Relaxed structures from a DFT study of Cl at the coincidence interface of Mo(110) with Ru(0001)

They can include metastable forms and reference structures, such as a clean host or a free molecule. Learned potentials proposed many of the starting structures, and made any amorphous part.

A periodic cell (ClMo89Ru64), relaxed in r2SCAN with the first 31 atoms held:
154
Lattice="-5.4571 -7.7175 0 11.8238 -2.5725 0 -0.0549 -0.0776 21.9907" pbc="T T T"
Ru -0.762 -8.306 18.39
Ru -5.352 -7.652 18.4
Ru 6.519 -7.525 18.443
Ru 1.784 -7.045 18.424
Ru 4.373 -6.079 18.427
Ru -0.421 -5.485 18.424
Ru 6.842 -4.699 18.4
Ru 9.372 -3.754 18.443
Ru 4.514 -3.25 18.439
Ru -0.374 -2.723 18.427
Ru 2.247 -1.646 18.439
Ru 4.053 -8.742 18.524
Ru -2.884 -6.584 18.488
Ru 9.046 -6.485 18.524
Ru 7.026 -2.016 18.488
Ru 2.083 -4.283 18.559
Mo -3.232 -7.916 20.695
Mo 2.267 -7.928 20.73
Mo 4.991 -7.882 20.741
Mo 7.729 -7.918 20.704
Mo -0.415 -7.815 20.73
Mo 1.317 -5.367 20.724
Mo 6.768 -5.431 20.709
Mo -1.415 -5.324 20.73
Mo 4.039 -5.251 20.724
Mo 9.545 -5.314 20.741
Mo 0.518 -2.761 20.724
Mo 5.887 -2.788 20.695
Mo 11.262 -2.821 20.709
Mo 3.181 -2.73 20.727
Mo 8.598 -2.744 20.704
Mo 1.414 -9.112 0.949
Mo -2.228 -6.537 0.948
Mo 4.139 -9.116 0.958
Mo 6.866 -9.118 0.953
Mo 0.509 -6.53 0.98
Mo 3.229 -6.53 0.964
Mo 5.957 -6.541 0.964
Mo 8.682 -6.541 0.959
Mo -0.4 -3.963 0.965
Mo 2.326 -3.957 0.969
Mo 5.056 -3.962 0.952
Mo 7.772 -3.972 0.952
Mo 10.503 -3.968 0.965
Mo 1.414 -1.385 0.951
Mo 4.147 -1.381 0.952
Mo -3.12 -7.814 3.185
Mo -0.389 -7.811 3.176
Mo 2.343 -7.818 3.184
Mo 5.07 -7.817 3.184
Mo 7.795 -7.82 3.176
Mo 6.887 -5.25 3.179
Mo -1.304 -5.239 3.184
Mo 1.431 -5.241 3.188
Mo 4.162 -5.241 3.182
Mo 9.615 -5.245 3.187
Mo 0.522 -2.667 3.181
Mo 3.251 -2.665 3.183
Mo 5.978 -2.671 3.183
Mo 8.704 -2.674 3.181
Mo 11.431 -2.677 3.177
Mo 1.445 -9.095 5.411
Mo 4.181 -9.093 5.405
Mo 6.901 -9.096 5.408
Mo -2.189 -6.524 5.411
Mo 0.54 -6.524 5.409
Mo 3.272 -6.52 5.411
Mo 5.994 -6.521 5.417
Mo 8.725 -6.516 5.413
Mo 5.088 -3.955 5.409
Mo 7.806 -3.95 5.404
Mo 10.548 -3.954 5.418
Mo -0.369 -3.95 5.409
Mo 2.362 -3.947 5.415
Mo 1.444 -1.374 5.41
Mo 4.184 -1.375 5.414
Mo -3.083 -7.805 7.63
Mo -0.357 -7.796 7.62
Mo 2.372 -7.789 7.645
Mo 5.098 -7.805 7.639
Mo 7.836 -7.803 7.613
Mo -1.264 -5.217 7.63
Mo 1.48 -5.241 7.627
Mo 4.198 -5.232 7.645
Mo 6.928 -5.23 7.647
Mo 0.595 -2.688 7.631
Mo 3.308 -2.66 7.633
Mo 8.701 -2.627 7.575
Mo 9.67 -5.22 7.656
Mo 5.998 -2.658 7.654
Mo 11.462 -2.679 7.679
Cl 10.353 -3.716 9.734
Mo 6.996 -9.038 9.841
Mo 0.517 -6.537 9.838
Mo -0.281 -3.963 9.831
Mo 7.874 -3.907 9.843
Mo 1.559 -1.395 9.843
Mo 1.495 -9.133 9.875
Mo 4.179 -9.047 9.878
Mo 6.053 -6.578 9.854
Mo -2.206 -6.492 9.868
Mo 8.767 -6.535 9.882
Mo 3.306 -6.438 9.886
Mo 2.376 -3.953 9.888
Mo 5.074 -3.968 9.892
Mo 4.239 -1.278 9.857
Ru 5.656 -8.866 12.122
Ru 0.783 -8.318 12.146
Ru -3.935 -7.832 12.084
Ru 8.068 -7.764 12.062
Ru 1.133 -5.6 12.076
Ru 3.61 -4.577 12.149
Ru -1.264 -4.093 12.129
Ru 6.178 -3.38 12.103
Ru 1.231 -2.898 12.084
Ru 8.56 -2.312 12.122
Ru 3.329 -7.367 12.162
Ru -1.325 -6.834 12.164
Ru 5.778 -6.017 12.199
Ru 8.334 -5.016 12.151
Ru 10.881 -3.89 12.171
Ru 3.718 -1.928 12.15
Ru 6.341 -10.29 14.208
Ru -0.762 -8.278 14.241
Ru 6.538 -7.551 14.247
Ru 1.762 -7.072 14.236
Ru -2.968 -6.597 14.241
Ru -0.472 -5.476 14.233
Ru 9.297 -3.73 14.239
Ru -0.302 -2.771 14.22
Ru 2.181 -1.626 14.236
Ru 4.057 -8.737 14.289
Ru 9.033 -6.475 14.282
Ru 4.253 -6.008 14.269
Ru 6.804 -4.81 14.258
Ru 2.021 -4.324 14.263
Ru 4.525 -3.273 14.252
Ru 7.012 -2.063 14.257
Ru 5.643 -8.852 16.335
Ru 0.854 -8.361 16.335
Ru -3.857 -7.885 16.293
Ru 8.128 -7.757 16.317
Ru -1.375 -6.786 16.329
Ru 5.897 -6.097 16.343
Ru 1.129 -5.608 16.297
Ru 8.407 -5.018 16.34
Ru 3.609 -4.559 16.338
Ru -1.187 -4.067 16.342
Ru 10.909 -3.848 16.337
Ru 6.102 -3.344 16.303
Ru 1.286 -2.917 16.328
Ru 8.601 -2.304 16.322
Ru 3.788 -1.843 16.308
Ru 3.353 -7.291 16.353

A periodic cell (ClMo89Ru64), relaxed in r2SCAN with the first 31 atoms held:
154
Lattice="-5.4571 -7.7175 0 11.8238 -2.5725 0 -0.0549 -0.0776 21.9907" pbc="T T T"
Ru -0.762 -8.306 18.39
Ru -5.352 -7.652 18.4
Ru 6.519 -7.525 18.443
Ru 1.784 -7.045 18.424
Ru 4.373 -6.079 18.427
Ru -0.421 -5.485 18.424
Ru 6.842 -4.699 18.4
Ru 9.372 -3.754 18.443
Ru 4.514 -3.25 18.439
Ru -0.374 -2.723 18.427
Ru 2.247 -1.646 18.439
Ru 4.053 -8.742 18.524
Ru -2.884 -6.584 18.488
Ru 9.046 -6.485 18.524
Ru 7.026 -2.016 18.488
Ru 2.083 -4.283 18.559
Mo -3.232 -7.916 20.695
Mo 2.267 -7.928 20.73
Mo 4.991 -7.882 20.741
Mo 7.729 -7.918 20.704
Mo -0.415 -7.815 20.73
Mo 1.317 -5.367 20.724
Mo 6.768 -5.431 20.709
Mo -1.415 -5.324 20.73
Mo 4.039 -5.251 20.724
Mo 9.545 -5.314 20.741
Mo 0.518 -2.761 20.724
Mo 5.887 -2.788 20.695
Mo 11.262 -2.821 20.709
Mo 3.181 -2.73 20.727
Mo 8.598 -2.744 20.704
Mo 1.38 -9.14 0.945
Mo 6.832 -9.148 0.949
Mo -2.262 -6.565 0.945
Mo 5.02 -3.99 0.95
Mo 7.738 -4.002 0.95
Mo 4.114 -1.411 0.949
Mo 4.102 -9.146 0.956
Mo 0.475 -6.559 0.979
Mo 3.197 -6.56 0.961
Mo 5.923 -6.573 0.96
Mo 8.65 -6.573 0.955
Mo -0.434 -3.991 0.961
Mo 2.292 -3.988 0.967
Mo 10.469 -3.999 0.96
Mo 1.381 -1.414 0.95
Mo -3.182 -7.875 3.177
Mo -0.452 -7.868 3.177
Mo 2.274 -7.873 3.181
Mo 5 -7.873 3.179
Mo 7.728 -7.877 3.175
Mo -1.364 -5.301 3.18
Mo 1.366 -5.298 3.179
Mo 4.093 -5.299 3.18
Mo 6.819 -5.305 3.171
Mo 9.552 -5.304 3.179
Mo 0.457 -2.727 3.181
Mo 3.189 -2.72 3.18
Mo 5.911 -2.728 3.176
Mo 8.638 -2.731 3.175
Mo 11.365 -2.733 3.171
Mo 1.357 -9.181 5.394
Mo 4.08 -9.18 5.399
Mo 6.803 -9.183 5.407
Mo -2.29 -6.602 5.393
Mo 0.435 -6.615 5.411
Mo 3.169 -6.605 5.413
Mo 5.895 -6.614 5.404
Mo 8.625 -6.606 5.398
Mo -0.466 -4.034 5.414
Mo 2.261 -4.033 5.404
Mo 4.998 -4.042 5.397
Mo 7.717 -4.039 5.407
Mo 10.441 -4.041 5.404
Mo 1.342 -1.456 5.399
Mo 4.081 -1.462 5.408
Mo -3.219 -7.883 7.603
Mo -0.49 -7.921 7.626
Mo 2.245 -7.921 7.633
Mo 4.963 -7.914 7.625
Mo 7.7 -7.91 7.626
Mo 6.806 -5.365 7.63
Mo 9.524 -5.352 7.623
Mo -1.396 -5.346 7.632
Mo 1.341 -5.337 7.627
Mo 4.069 -5.345 7.628
Mo 0.423 -2.766 7.63
Mo 5.917 -2.769 7.603
Mo 8.62 -2.771 7.628
Mo 11.316 -2.767 7.633
Mo 3.173 -2.75 7.587
Mo 0.377 -6.701 9.826
Mo 5.004 -4.142 9.831
Mo 1.251 -1.483 9.831
Mo 4.041 -9.162 9.871
Mo 6.78 -9.244 9.852
Mo 5.879 -6.747 9.863
Mo -2.391 -6.639 9.856
Mo 3.113 -6.595 9.866
Mo 8.656 -6.637 9.869
Mo -0.437 -4.085 9.864
Mo 2.188 -4.138 9.876
Mo 7.67 -4.082 9.853
Mo 10.325 -4.106 9.863
Cl 3.704 -2.003 9.906
Mo 6.81 -1.57 9.857
Ru 1.169 -5.572 12.031
Ru 0.848 -8.257 12.128
Ru -3.84 -7.842 12.102
Ru 8.09 -7.754 12.073
Ru -1.254 -6.768 12.127
Ru 3.667 -4.565 12.133
Ru 6.155 -3.335 12.102
Ru 1.285 -2.883 12.13
Ru 8.628 -2.347 12.076
Ru 5.657 -8.837 12.159
Ru 3.457 -7.314 12.175
Ru 5.891 -5.963 12.177
Ru 8.415 -5.003 12.161
Ru -1.237 -3.992 12.173
Ru -0.776 -1.246 12.178
Ru 3.853 -1.774 12.255
Ru 1.826 -7.053 14.231
Ru -2.928 -6.569 14.246
Ru -0.445 -5.446 14.231
Ru 9.348 -3.703 14.25
Ru 4.554 -3.247 14.241
Ru 7.052 -2.05 14.246
Ru 2.231 -1.605 14.24
Ru 6.398 -10.239 14.258
Ru 4.074 -8.726 14.289
Ru -0.686 -8.197 14.253
Ru 6.573 -7.529 14.25
Ru 9.051 -6.458 14.289
Ru 4.315 -5.962 14.253
Ru 6.851 -4.772 14.258
Ru 2.057 -4.318 14.259
Ru -0.246 -2.736 14.253
Ru 5.653 -8.831 16.342
Ru 0.887 -8.345 16.331
Ru -3.822 -7.876 16.301
Ru 8.149 -7.746 16.328
Ru 3.378 -7.272 16.349
Ru -1.351 -6.762 16.33
Ru 5.922 -6.075 16.336
Ru 1.151 -5.598 16.291
Ru 8.428 -5.005 16.342
Ru 3.633 -4.542 16.335
Ru -1.169 -4.056 16.349
Ru 6.12 -3.33 16.299
Ru 1.32 -2.908 16.334
Ru 8.619 -2.289 16.328
Ru 3.82 -1.823 16.31
Ru -0.889 -1.259 16.336

A periodic cell (ClMo89Ru64), relaxed in r2SCAN with the first 31 atoms held:
154
Lattice="-5.4571 -7.7175 0 11.8238 -2.5725 0 -0.0549 -0.0776 21.9907" pbc="T T T"
Ru -0.762 -8.306 18.39
Ru -5.352 -7.652 18.4
Ru 6.519 -7.525 18.443
Ru 1.784 -7.045 18.424
Ru 4.373 -6.079 18.427
Ru -0.421 -5.485 18.424
Ru 6.842 -4.699 18.4
Ru 9.372 -3.754 18.443
Ru 4.514 -3.25 18.439
Ru -0.374 -2.723 18.427
Ru 2.247 -1.646 18.439
Ru 4.053 -8.742 18.524
Ru -2.884 -6.584 18.488
Ru 9.046 -6.485 18.524
Ru 7.026 -2.016 18.488
Ru 2.083 -4.283 18.559
Mo -3.232 -7.916 20.695
Mo 2.267 -7.928 20.73
Mo 4.991 -7.882 20.741
Mo 7.729 -7.918 20.704
Mo -0.415 -7.815 20.73
Mo 1.317 -5.367 20.724
Mo 6.768 -5.431 20.709
Mo -1.415 -5.324 20.73
Mo 4.039 -5.251 20.724
Mo 9.545 -5.314 20.741
Mo 0.518 -2.761 20.724
Mo 5.887 -2.788 20.695
Mo 11.262 -2.821 20.709
Mo 3.181 -2.73 20.727
Mo 8.598 -2.744 20.704
Mo 1.379 -9.125 0.947
Mo -2.265 -6.551 0.95
Mo 4.102 -9.132 0.959
Mo 6.828 -9.133 0.952
Mo 5.923 -6.558 0.963
Mo 8.647 -6.557 0.957
Mo 0.471 -6.544 0.979
Mo 3.192 -6.544 0.964
Mo -0.436 -3.979 0.965
Mo 2.289 -3.971 0.971
Mo 5.018 -3.975 0.953
Mo 7.736 -3.986 0.952
Mo 10.468 -3.985 0.964
Mo 1.379 -1.4 0.954
Mo 4.114 -1.397 0.952
Mo 7.728 -7.85 3.182
Mo -3.185 -7.845 3.182
Mo -0.459 -7.841 3.18
Mo 2.271 -7.845 3.183
Mo 4.999 -7.846 3.181
Mo -1.369 -5.267 3.184
Mo 1.361 -5.269 3.188
Mo 4.092 -5.268 3.183
Mo 6.818 -5.277 3.178
Mo 9.548 -5.275 3.181
Mo 0.454 -2.696 3.19
Mo 3.179 -2.691 3.185
Mo 5.906 -2.698 3.183
Mo 8.636 -2.703 3.18
Mo 11.369 -2.707 3.18
Mo 1.343 -9.137 5.404
Mo 4.075 -9.136 5.405
Mo 6.801 -9.142 5.414
Mo -2.293 -6.569 5.406
Mo 0.429 -6.567 5.406
Mo 3.169 -6.562 5.415
Mo 5.887 -6.569 5.409
Mo 8.625 -6.57 5.409
Mo -0.475 -3.988 5.421
Mo 2.265 -3.988 5.411
Mo 4.984 -3.989 5.407
Mo 7.709 -3.995 5.406
Mo 10.44 -3.995 5.409
Mo 1.343 -1.426 5.424
Mo 4.077 -1.42 5.422
Mo -3.211 -7.86 7.632
Mo 2.255 -7.865 7.639
Mo 4.971 -7.863 7.625
Mo 7.702 -7.866 7.622
Mo -0.481 -7.849 7.623
Mo 1.376 -5.3 7.574
Mo 6.765 -5.286 7.625
Mo 9.476 -5.257 7.608
Mo 5.878 -2.71 7.642
Mo 8.595 -2.696 7.618
Mo 11.33 -2.726 7.635
Mo -1.387 -5.268 7.68
Mo 4.075 -5.282 7.656
Mo 0.404 -2.719 7.677
Mo 3.151 -2.71 7.658
Cl -0.359 -4.264 9.743
Mo 0.401 -6.594 9.836
Mo 8.571 -6.552 9.812
Mo 7.665 -4.022 9.845
Mo 10.3 -3.98 9.827
Mo 4.141 -1.35 9.848
Mo 1.366 -9.218 9.868
Mo 6.765 -9.188 9.857
Mo 4.084 -9.125 9.868
Mo 5.907 -6.68 9.859
Mo -2.444 -6.638 9.888
Mo 3.119 -6.507 9.871
Mo 2.171 -4.029 9.891
Mo 4.943 -3.989 9.896
Mo 1.365 -1.412 9.896
Ru 8.113 -7.761 12.038
Ru 0.844 -8.275 12.133
Ru -3.855 -7.844 12.139
Ru -1.277 -6.814 12.122
Ru 1.214 -5.657 12.138
Ru 8.438 -5.007 12.132
Ru 3.645 -4.583 12.123
Ru -1.148 -4.038 12.102
Ru 6.186 -3.372 12.117
Ru 1.319 -2.878 12.149
Ru 8.627 -2.351 12.052
Ru 5.678 -8.852 12.169
Ru 3.435 -7.34 12.16
Ru 5.895 -5.987 12.183
Ru 3.801 -1.905 12.178
Ru -0.765 -1.278 12.162
Ru -0.711 -8.253 14.226
Ru 6.589 -7.537 14.244
Ru 1.833 -7.078 14.243
Ru -2.917 -6.578 14.248
Ru -0.44 -5.466 14.212
Ru -2.729 -3.903 14.233
Ru 9.36 -3.715 14.242
Ru -0.256 -2.76 14.239
Ru 4.083 -8.741 14.291
Ru -5.432 -7.685 14.259
Ru 4.32 -5.994 14.253
Ru 6.868 -4.796 14.253
Ru 2.063 -4.325 14.275
Ru 4.569 -3.276 14.255
Ru 7.06 -2.067 14.251
Ru 2.238 -1.625 14.261
Ru 5.662 -8.836 16.342
Ru 0.881 -8.361 16.33
Ru -3.82 -7.876 16.302
Ru 8.16 -7.741 16.314
Ru -1.344 -6.777 16.322
Ru 5.929 -6.086 16.337
Ru 1.15 -5.613 16.293
Ru 8.44 -5.021 16.329
Ru 3.637 -4.558 16.336
Ru -1.162 -4.07 16.347
Ru 6.13 -3.342 16.303
Ru 1.313 -2.917 16.338
Ru 8.626 -2.302 16.327
Ru 3.824 -1.84 16.311
Ru -0.888 -1.272 16.334
Ru 3.383 -7.285 16.351

A periodic cell (ClMo89Ru64), relaxed in r2SCAN with the first 31 atoms held:
154
Lattice="-5.4571 -7.7175 0 11.8238 -2.5725 0 -0.0549 -0.0776 21.9907" pbc="T T T"
Ru -0.762 -8.306 18.39
Ru -5.352 -7.652 18.4
Ru 6.519 -7.525 18.443
Ru 1.784 -7.045 18.424
Ru 4.373 -6.079 18.427
Ru -0.421 -5.485 18.424
Ru 6.842 -4.699 18.4
Ru 9.372 -3.754 18.443
Ru 4.514 -3.25 18.439
Ru -0.374 -2.723 18.427
Ru 2.247 -1.646 18.439
Ru 4.053 -8.742 18.524
Ru -2.884 -6.584 18.488
Ru 9.046 -6.485 18.524
Ru 7.026 -2.016 18.488
Ru 2.083 -4.283 18.559
Mo -3.232 -7.916 20.695
Mo 2.267 -7.928 20.73
Mo 4.991 -7.882 20.741
Mo 7.729 -7.918 20.704
Mo -0.415 -7.815 20.73
Mo 1.317 -5.367 20.724
Mo 6.768 -5.431 20.709
Mo -1.415 -5.324 20.73
Mo 4.039 -5.251 20.724
Mo 9.545 -5.314 20.741
Mo 0.518 -2.761 20.724
Mo 5.887 -2.788 20.695
Mo 11.262 -2.821 20.709
Mo 3.181 -2.73 20.727
Mo 8.598 -2.744 20.704
Mo 1.412 -9.116 0.948
Mo 4.135 -9.121 0.958
Mo 6.864 -9.123 0.953
Mo -2.232 -6.538 0.951
Mo 0.507 -6.534 0.979
Mo 3.225 -6.533 0.965
Mo 5.957 -6.548 0.965
Mo 8.681 -6.545 0.959
Mo -0.401 -3.967 0.967
Mo 2.323 -3.961 0.97
Mo 5.052 -3.965 0.951
Mo 7.768 -3.976 0.951
Mo 10.5 -3.971 0.965
Mo 1.412 -1.389 0.954
Mo 4.145 -1.385 0.952
Mo -3.121 -7.824 3.188
Mo -0.392 -7.82 3.178
Mo 2.334 -7.822 3.184
Mo 5.063 -7.826 3.185
Mo 7.791 -7.828 3.182
Mo -1.305 -5.252 3.184
Mo 6.88 -5.256 3.178
Mo 9.613 -5.254 3.184
Mo 1.425 -5.246 3.19
Mo 4.155 -5.247 3.18
Mo 0.517 -2.675 3.184
Mo 3.244 -2.672 3.184
Mo 5.97 -2.678 3.185
Mo 8.7 -2.682 3.178
Mo 11.43 -2.687 3.179
Mo 1.443 -9.108 5.402
Mo 4.171 -9.111 5.402
Mo 6.894 -9.114 5.408
Mo -2.191 -6.539 5.414
Mo 0.528 -6.527 5.41
Mo 3.266 -6.529 5.415
Mo 5.983 -6.536 5.413
Mo 8.726 -6.534 5.405
Mo -0.377 -3.955 5.413
Mo 2.354 -3.959 5.424
Mo 5.077 -3.964 5.411
Mo 7.807 -3.966 5.403
Mo 10.532 -3.96 5.418
Mo 1.441 -1.387 5.418
Mo 4.165 -1.387 5.416
Mo -0.306 -7.853 7.59
Mo 2.393 -7.821 7.622
Mo 5.08 -7.819 7.64
Mo 7.787 -7.791 7.568
Mo 9.633 -5.252 7.633
Mo 1.453 -5.231 7.633
Mo 6.901 -5.247 7.638
Mo 0.542 -2.664 7.635
Mo 3.272 -2.658 7.647
Mo 6.014 -2.695 7.627
Mo 8.722 -2.673 7.629
Mo 11.457 -2.671 7.646
Mo -3.074 -7.809 7.687
Mo -1.281 -5.255 7.691
Mo 4.182 -5.241 7.652
Cl -2.304 -6.395 9.655
Mo 0.578 -6.575 9.778
Mo 7.8 -3.968 9.842
Mo 4.278 -1.328 9.795
Mo 1.474 -9.15 9.862
Mo 4.193 -9.066 9.866
Mo 7.003 -9.128 9.852
Mo 6.075 -6.647 9.863
Mo 3.259 -6.464 9.881
Mo 8.782 -6.53 9.882
Mo 2.367 -3.955 9.899
Mo 5.051 -3.944 9.889
Mo 10.44 -3.93 9.857
Mo -0.265 -3.841 9.896
Mo 1.398 -1.472 9.919
Ru 1.125 -5.59 12.038
Ru 8.617 -2.357 12.031
Ru 5.661 -8.889 12.131
Ru 0.769 -8.294 12.11
Ru -3.939 -7.831 12.139
Ru 8.028 -7.743 12.129
Ru -1.404 -6.794 12.078
Ru 8.363 -5.015 12.145
Ru 3.613 -4.579 12.149
Ru -1.26 -4.085 12.148
Ru 6.172 -3.37 12.109
Ru 3.699 -1.91 12.11
Ru 3.341 -7.364 12.162
Ru 5.798 -6.002 12.176
Ru 1.265 -2.933 12.173
Ru -0.847 -1.318 12.223
Ru -0.777 -8.246 14.178
Ru 6.528 -7.54 14.244
Ru 1.767 -7.073 14.221
Ru -2.961 -6.59 14.238
Ru -0.478 -5.504 14.193
Ru 6.81 -4.804 14.249
Ru 9.309 -3.722 14.248
Ru 4.525 -3.257 14.237
Ru 7.021 -2.057 14.232
Ru 6.355 -10.271 14.271
Ru 4.051 -8.741 14.281
Ru 9.032 -6.466 14.292
Ru 4.263 -6.005 14.265
Ru 2.03 -4.346 14.274
Ru -0.292 -2.778 14.282
Ru 2.203 -1.627 14.264
Ru 5.63 -8.839 16.341
Ru 0.847 -8.361 16.319
Ru -3.84 -7.883 16.306
Ru 8.127 -7.756 16.319
Ru -1.37 -6.784 16.327
Ru 5.899 -6.09 16.341
Ru 1.121 -5.617 16.289
Ru 8.407 -5.013 16.343
Ru 3.616 -4.555 16.336
Ru -1.19 -4.082 16.345
Ru 10.907 -3.846 16.349
Ru 6.107 -3.339 16.293
Ru 1.299 -2.927 16.342
Ru 8.597 -2.298 16.318
Ru 3.807 -1.834 16.299
Ru 3.353 -7.29 16.351

A periodic cell (ClMo89Ru64), relaxed in r2SCAN with the first 31 atoms held:
154
Lattice="-5.4571 -7.7175 0 11.8238 -2.5725 0 -0.0549 -0.0776 21.9907" pbc="T T T"
Ru -0.762 -8.306 18.39
Ru -5.352 -7.652 18.4
Ru 6.519 -7.525 18.443
Ru 1.784 -7.045 18.424
Ru 4.373 -6.079 18.427
Ru -0.421 -5.485 18.424
Ru 6.842 -4.699 18.4
Ru 9.372 -3.754 18.443
Ru 4.514 -3.25 18.439
Ru -0.374 -2.723 18.427
Ru 2.247 -1.646 18.439
Ru 4.053 -8.742 18.524
Ru -2.884 -6.584 18.488
Ru 9.046 -6.485 18.524
Ru 7.026 -2.016 18.488
Ru 2.083 -4.283 18.559
Mo -3.232 -7.916 20.695
Mo 2.267 -7.928 20.73
Mo 4.991 -7.882 20.741
Mo 7.729 -7.918 20.704
Mo -0.415 -7.815 20.73
Mo 1.317 -5.367 20.724
Mo 6.768 -5.431 20.709
Mo -1.415 -5.324 20.73
Mo 4.039 -5.251 20.724
Mo 9.545 -5.314 20.741
Mo 0.518 -2.761 20.724
Mo 5.887 -2.788 20.695
Mo 11.262 -2.821 20.709
Mo 3.181 -2.73 20.727
Mo 8.598 -2.744 20.704
Mo 1.399 -9.113 0.947
Mo 6.851 -9.121 0.948
Mo -2.244 -6.537 0.946
Mo 5.04 -3.963 0.947
Mo 7.758 -3.974 0.949
Mo 4.133 -1.383 0.948
Mo 4.123 -9.118 0.954
Mo 0.496 -6.533 0.975
Mo 3.214 -6.53 0.961
Mo 5.944 -6.544 0.962
Mo 8.666 -6.542 0.954
Mo -0.415 -3.967 0.962
Mo 2.31 -3.959 0.967
Mo 10.489 -3.971 0.961
Mo 1.399 -1.387 0.95
Mo -3.143 -7.819 3.179
Mo -0.418 -7.812 3.177
Mo 2.312 -7.82 3.176
Mo 5.037 -7.82 3.175
Mo 7.77 -7.824 3.177
Mo 9.59 -5.25 3.182
Mo -1.327 -5.242 3.171
Mo 1.401 -5.242 3.184
Mo 4.131 -5.243 3.178
Mo 6.856 -5.25 3.17
Mo 0.497 -2.665 3.182
Mo 3.225 -2.67 3.173
Mo 5.948 -2.674 3.177
Mo 8.675 -2.679 3.177
Mo 11.402 -2.679 3.167
Mo 1.408 -9.1 5.398
Mo 4.131 -9.102 5.398
Mo 6.858 -9.099 5.387
Mo -2.238 -6.535 5.403
Mo 0.497 -6.529 5.403
Mo 3.224 -6.525 5.401
Mo 5.949 -6.527 5.399
Mo 8.681 -6.527 5.4
Mo -0.409 -3.953 5.408
Mo 2.317 -3.954 5.409
Mo 5.044 -3.957 5.406
Mo 7.768 -3.959 5.401
Mo 10.498 -3.961 5.407
Mo 1.404 -1.381 5.403
Mo 4.141 -1.383 5.401
Mo -3.135 -7.812 7.622
Mo -0.408 -7.809 7.608
Mo 2.319 -7.806 7.628
Mo 5.031 -7.803 7.603
Mo 7.779 -7.814 7.612
Mo 6.867 -5.254 7.625
Mo -1.315 -5.228 7.616
Mo 1.427 -5.232 7.619
Mo 4.144 -5.242 7.637
Mo 9.591 -5.236 7.625
Mo 5.96 -2.671 7.632
Mo 8.663 -2.661 7.626
Mo 0.51 -2.64 7.636
Mo 3.256 -2.647 7.611
Mo 11.406 -2.635 7.596
Mo 6.862 -9.089 9.791
Mo 5.998 -6.653 9.846
Mo 0.477 -6.572 9.822
Mo -2.3 -6.531 9.834
Mo -0.426 -4.088 9.841
Mo 7.727 -3.965 9.845
Mo 4.201 -1.273 9.843
Mo 1.413 -9.148 9.868
Mo 4.149 -9.063 9.852
Mo 3.233 -6.457 9.876
Mo 8.721 -6.506 9.864
Mo 2.353 -3.989 9.863
Mo 5.002 -3.95 9.876
Mo 10.346 -3.898 9.878
Cl 0.932 -1.914 10.022
Ru 8.066 -7.768 12.012
Ru 8.63 -2.376 12.012
Ru 5.668 -8.9 12.126
Ru -3.834 -7.851 12.115
Ru -1.305 -6.831 12.136
Ru 1.153 -5.602 12.054
Ru 3.637 -4.58 12.132
Ru 6.167 -3.372 12.11
Ru 0.811 -8.292 12.152
Ru 3.368 -7.359 12.164
Ru 5.836 -6.004 12.181
Ru 8.385 -5.006 12.163
Ru -1.26 -4.05 12.171
Ru 1.282 -2.882 12.197
Ru 3.78 -1.921 12.15
Ru -0.926 -1.312 12.297
Ru -0.735 -8.271 14.24
Ru 6.545 -7.548 14.231
Ru 1.79 -7.069 14.233
Ru -2.96 -6.607 14.203
Ru -0.464 -5.481 14.22
Ru 7.036 -2.066 14.244
Ru 4.067 -8.746 14.283
Ru -5.435 -7.688 14.257
Ru 9.032 -6.483 14.284
Ru 4.286 -6.006 14.257
Ru 6.824 -4.802 14.258
Ru 2.047 -4.337 14.263
Ru 9.31 -3.719 14.276
Ru 4.541 -3.283 14.259
Ru -0.275 -2.793 14.282
Ru 2.224 -1.622 14.251
Ru 5.646 -8.842 16.339
Ru 0.871 -8.361 16.332
Ru -3.829 -7.887 16.307
Ru 8.135 -7.765 16.312
Ru -1.367 -6.783 16.321
Ru 5.908 -6.093 16.34
Ru 1.135 -5.611 16.295
Ru 8.414 -5.023 16.346
Ru 3.623 -4.565 16.34
Ru 10.922 -3.845 16.341
Ru 6.116 -3.34 16.305
Ru 1.309 -2.922 16.346
Ru 8.605 -2.298 16.326
Ru 3.809 -1.843 16.308
Ru 3.365 -7.289 16.35
Ru -1.188 -4.08 16.35
